Relaxed surfaces of HfN2Sc (P4/nmm)

Miller indices refer to the conventional cell with roughly a = 3.2 Å, c = 9.0 Å. A slab's termination, or an adsorbate's site, needn't be the most stable one. Unless it was free, the lattice is the bulk crystal's, which may come from another functional.

A (001) slab (2 Hf, 4 N and 2 Sc atoms), relaxed in RPBE:
8
Lattice="3.2207 0 0 0 3.2207 0 0 0 21.8234" pbc="T T F"
N 0.805 0.805 7.464
Hf 2.416 2.416 7.643
N 2.416 2.416 9.721
Sc 0.805 0.805 9.844
Sc 2.416 2.416 11.98
N 0.805 0.805 12.103
Hf 0.805 0.805 14.181
N 2.416 2.416 14.36

A (001) slab with H added as an adsorbate (1 H, 8 Hf, 16 N and 8 Sc atoms), relaxed in RPBE with the first 16 atoms held:
33
Lattice="6.4415 0 0 0 6.4415 0 0 0 21.8234" pbc="T T F"
N 0.805 0.805 6.214
N 4.026 0.805 6.214
N 0.805 4.026 6.214
N 4.026 4.026 6.214
Hf 2.416 2.416 6.393
Hf 5.636 2.416 6.393
Hf 2.416 5.636 6.393
Hf 5.636 5.636 6.393
N 2.416 2.416 8.471
N 5.636 2.416 8.471
N 2.416 5.636 8.471
N 5.636 5.636 8.471
Sc 0.805 0.805 8.594
Sc 4.026 0.805 8.594
Sc 0.805 4.026 8.594
Sc 4.026 4.026 8.594
N 0.805 0.805 10.829
Sc 2.392 2.392 10.751
Sc 5.66 2.392 10.751
N 4.026 4.026 10.846
Sc 2.392 5.66 10.751
Sc 5.66 5.66 10.751
N 4.026 0.805 10.869
N 0.805 4.026 10.869
Hf 4.026 4.026 12.911
Hf 4.026 0.805 12.951
Hf 0.805 4.026 12.951
N 2.428 2.428 13.066
N 5.624 2.428 13.066
N 2.428 5.624 13.066
N 5.624 5.624 13.066
Hf 0.805 0.805 13.171
H 0.805 0.805 15.092

A (001) slab with H added as an adsorbate (1 H, 8 Hf, 16 N and 8 Sc atoms), relaxed in RPBE with the first 16 atoms held:
33
Lattice="6.4415 0 0 0 6.4415 0 0 0 21.8234" pbc="T T F"
N 0.805 0.805 6.214
N 4.026 0.805 6.214
N 0.805 4.026 6.214
N 4.026 4.026 6.214
Hf 2.416 2.416 6.393
Hf 5.636 2.416 6.393
Hf 2.416 5.636 6.393
Hf 5.636 5.636 6.393
N 2.416 2.416 8.471
N 5.636 2.416 8.471
N 2.416 5.636 8.471
N 5.636 5.636 8.471
Sc 0.805 0.805 8.594
Sc 4.026 0.805 8.594
Sc 0.805 4.026 8.594
Sc 4.026 4.026 8.594
Sc 2.399 5.636 10.748
Sc 5.652 5.636 10.748
N 4.026 0.815 10.835
Sc 2.384 2.416 10.751
Sc 5.668 2.416 10.751
N 4.026 4.016 10.835
N 0.805 0.804 10.904
N 0.805 4.027 10.904
Hf 4.026 0.801 12.905
Hf 4.026 4.03 12.905
N 2.51 5.636 12.952
N 5.542 5.636 12.952
Hf 0.805 0.752 13.074
N 2.406 2.416 13.129
N 5.646 2.416 13.129
Hf 0.805 4.079 13.074
H 0.805 5.636 14.661
